Relaxed crystal structures

AuAlS2 (P3m1), relaxed in r2SCAN:
{"group": "P3m1", "cell": {"a": 3.499, "c": 6.849}, "sites": [["Au", "1a", 0, 0, 0], ["Al", "1b", "1/3", "2/3", 0.4789], ["S", "1a", 0, 0, 0.6614], ["S", "1c", "2/3", "1/3", 0.2778]]}

AuGaS2 (P3m1), relaxed in r2SCAN:
{"group": "P3m1", "cell": {"a": 3.564, "c": 6.803}, "sites": [["Au", "1a", 0, 0, 0], ["Ga", "1b", "1/3", "2/3", 0.4738], ["S", "1a", 0, 0, 0.6593], ["S", "1c", "2/3", "1/3", 0.2602]]}

AgAlS2 (P3m1), relaxed in HSEsol:
{"group": "P3m1", "cell": {"a": 3.49, "c": 6.771}, "sites": [["Ag", "1a", 0, 0, 0], ["Al", "1b", "1/3", "2/3", 0.4633], ["S", "1a", 0, 0, 0.6453], ["S", "1c", "2/3", "1/3", 0.258]]}
